Relaxed structures: C2/c BiO2(100) on Pmc21 AlInN2(100) [wurtzite (11-20)]

1 cell of BiO2(100) on 1 of AlInN2(100), with [010] along [001]; the film is strained by +3.9% and +3.6% in the plane and −2.7% along its normal. The learned potential PET-MAD placed the film on the substrate, for up to three pairs of terminations. DFT then relaxed up to 6 Å on each side of the interface, with the rest of the substrate held and the rest of the film rigid, and the same atoms of each slab alone.

The interface (12 Al, 16 Bi, 12 In, 24 N and 32 O atoms), relaxed in r2SCAN+rVV10:
96
Lattice="5.3682 0 0 0 5.7621 0 0 0 56" pbc="T T F"
N 4.811 1.071 7.422
N 2.125 4.695 7.424
In 2.756 0.914 7.463
In 0.07 4.851 7.461
Al 5.357 1.951 8.983
N 1.869 2.113 8.967
N 4.555 3.653 8.966
Al 2.674 3.813 8.983
In 2.675 1.01 10.646
N 4.859 1.095 10.649
In 5.359 4.753 10.647
N 2.175 4.669 10.651
Al 0.011 1.957 12.282
N 1.888 2.109 12.282
N 4.572 3.653 12.282
Al 2.695 3.805 12.282
In 2.688 1.014 13.926
N 4.87 1.093 13.926
In 0.004 4.748 13.926
N 2.185 4.669 13.926
Al 0.011 1.957 15.57
N 1.888 2.109 15.57
N 4.572 3.653 15.57
Al 2.695 3.805 15.57
In 2.688 1.014 17.214
N 4.87 1.093 17.214
In 0.004 4.748 17.214
N 2.185 4.669 17.214
Al 0.011 1.957 18.858
N 1.888 2.109 18.858
N 4.572 3.653 18.858
Al 2.695 3.805 18.858
In 2.688 1.014 20.502
N 4.87 1.093 20.502
In 0.004 4.748 20.502
N 2.185 4.669 20.502
Al 0.012 1.957 22.149
N 4.569 3.647 22.117
Al 2.696 3.798 22.147
N 1.896 2.091 22.169
In 0.041 4.803 23.676
N 4.84 1.106 23.794
N 2.189 4.686 23.793
In 2.666 1.026 23.905
N 4.569 3.71 25.248
Al 5.355 2.051 25.388
N 1.797 2.171 25.423
Al 2.721 3.722 25.382
O 4.55 1.478 26.929
Bi 5.031 4.951 26.991
O 2.877 4.52 27.068
O 0.577 3.497 28.476
O 1.364 0.611 28.586
Bi 5.011 1.719 29.068
Bi 2.282 4.585 29.161
O 4.067 5.651 29.608
O 3.348 2.876 29.823
O 0.422 2.134 30.987
O 1.495 4.963 31.056
Bi 2.16 1.188 32.012
Bi 5.048 4.069 32.015
O 0.472 0.247 33.07
O 1.363 3.129 33.078
O 3.892 2.454 33.999
O 3.31 5.337 34
Bi 4.942 0.767 34.859
Bi 2.262 3.649 34.867
O 1.202 1.966 35.72
O 0.625 4.843 35.722
O 4.041 1.293 36.645
O 3.161 4.166 36.656
Bi 2.364 0.34 37.714
Bi 4.844 3.22 37.711
O 3.156 2.28 38.769
O 4.048 5.161 38.777
O 0.626 1.607 39.699
O 1.208 4.487 39.698
Bi 2.258 2.8 40.558
Bi 4.946 5.682 40.566
O 3.309 1.113 41.421
O 3.886 3.998 41.419
O 1.357 3.326 42.344
O 0.477 0.436 42.355
Bi 5.048 2.373 43.413
Bi 2.16 5.253 43.41
O 0.45 4.32 44.441
O 1.367 1.429 44.523
O 3.904 0.695 45.369
O 3.386 3.508 45.356
Bi 4.895 4.789 46.224
Bi 2.343 1.852 46.288
O 1.31 0.065 46.998
O 0.777 3.237 47.057
O 3.972 5.09 48.02
O 3.01 2.387 48.132
Bi 2.076 4.301 48.525

The strained slab of C2/c BiO2(100) alone (16 Bi and 32 O atoms), relaxed in r2SCAN+rVV10:
48
Lattice="5.3682 0 0 0 5.7621 0 0 0 35.84" pbc="T T F"
Bi 5.161 5.042 7.131
O 4.229 1.191 7.511
O 3.287 4.235 7.636
O 1.084 0.335 8.591
O 0.578 3.505 8.634
Bi 4.892 1.738 9.348
Bi 2.348 4.551 9.415
O 3.844 0.084 10.272
O 3.351 2.899 10.279
O 0.515 2.149 11.11
O 1.42 5.008 11.2
Bi 2.188 1.193 12.221
Bi 5.076 4.074 12.223
O 0.5 0.252 13.279
O 1.391 3.134 13.287
O 3.92 2.459 14.207
O 3.338 5.342 14.209
Bi 4.97 0.772 15.068
Bi 2.29 3.654 15.075
O 1.23 1.97 15.929
O 0.653 4.848 15.931
O 4.069 1.298 16.854
O 3.188 4.171 16.865
Bi 2.392 0.345 17.922
Bi 4.872 3.225 17.92
O 3.184 2.285 18.978
O 4.075 5.166 18.986
O 0.654 1.612 19.907
O 1.236 4.492 19.906
Bi 2.286 2.805 20.767
Bi 4.974 5.687 20.774
O 3.337 1.118 21.63
O 3.914 4.003 21.628
O 0.504 0.441 22.564
O 1.385 3.331 22.552
Bi 5.076 2.377 23.621
Bi 2.188 5.258 23.619
O 0.478 4.325 24.65
O 1.395 1.434 24.732
O 3.932 0.7 25.578
O 3.414 3.513 25.564
Bi 4.923 4.793 26.432
Bi 2.37 1.857 26.496
O 1.338 0.07 27.206
O 0.804 3.242 27.266
O 4 5.095 28.228
O 3.038 2.392 28.341
Bi 2.104 4.306 28.733

The interface (12 Al, 16 Bi, 12 In, 24 N and 32 O atoms), relaxed in r2SCAN+rVV10:
96
Lattice="5.3682 0 0 0 5.7621 0 0 0 56" pbc="T T F"
N 1.823 2.096 7.215
N 4.508 3.668 7.214
Al 0.074 2.176 7.529
Al 2.759 3.588 7.529
In 2.658 0.976 8.8
In 5.342 4.79 8.8
N 4.833 1.093 8.922
N 2.15 4.671 8.922
N 1.902 2.084 10.51
N 4.587 3.679 10.509
Al 0.015 1.969 10.558
Al 2.7 3.794 10.558
In 2.688 1.014 12.171
N 4.87 1.093 12.171
In 0.004 4.748 12.171
N 2.185 4.669 12.171
Al 0.011 1.957 13.815
N 1.888 2.109 13.815
N 4.572 3.653 13.815
Al 2.695 3.805 13.815
In 2.688 1.014 15.459
N 4.87 1.093 15.459
In 0.004 4.748 15.459
N 2.185 4.669 15.459
Al 0.011 1.957 17.103
N 1.888 2.109 17.103
N 4.572 3.653 17.103
Al 2.695 3.805 17.103
In 2.688 1.014 18.747
N 4.87 1.093 18.747
In 0.004 4.748 18.747
N 2.185 4.669 18.747
Al 0.011 1.957 20.391
N 1.888 2.109 20.391
N 4.572 3.653 20.391
Al 2.695 3.805 20.391
N 4.845 1.089 21.996
N 2.165 4.663 22.007
In 2.659 1.008 22.061
In 5.351 4.747 22.06
Al 5.345 1.963 23.607
N 1.853 2.102 23.747
N 4.526 3.651 23.728
Al 2.639 3.815 23.683
N 4.761 1.041 25.124
N 2.033 4.721 25.171
In 2.656 0.915 25.356
In 5.333 4.776 25.363
Bi 5.296 2.078 27.052
O 4.516 4.259 27.316
O 3.259 1.506 27.439
O 0.738 0.633 28.619
O 1.427 3.414 28.704
Bi 5.137 4.609 29.31
Bi 2.477 1.725 29.393
O 3.512 0.036 30.131
O 4.122 2.9 30.098
O 1.625 2.129 31.238
O 0.63 5.066 31.155
Bi 5.221 1.228 32.218
Bi 2.332 4.109 32.215
O 1.536 0.288 33.281
O 0.644 3.169 33.273
O 3.482 2.496 34.203
O 4.064 5.375 34.202
Bi 2.434 0.808 35.07
Bi 5.114 3.689 35.062
O 0.797 2.002 35.925
O 1.374 4.887 35.923
O 4.213 4.215 36.848
O 3.333 1.325 36.859
Bi 5.016 0.38 37.914
Bi 2.536 3.261 37.917
O 4.22 2.321 38.98
O 3.328 5.201 38.972
O 1.38 1.646 39.901
O 0.798 4.529 39.902
Bi 5.119 2.841 40.769
Bi 2.43 5.721 40.761
O 4.058 1.158 41.622
O 3.482 4.035 41.624
O 1.529 0.485 42.547
O 0.649 3.358 42.558
Bi 2.332 2.412 43.613
Bi 5.221 5.294 43.616
O 0.622 1.479 44.645
O 1.539 4.351 44.726
O 3.558 0.667 45.559
O 4.076 3.616 45.572
Bi 5.067 1.948 46.427
Bi 2.515 4.774 46.491
O 1.482 2.987 47.201
O 0.949 0.396 47.26
O 4.144 2.25 48.223
O 3.182 5.308 48.335
Bi 2.248 1.461 48.728
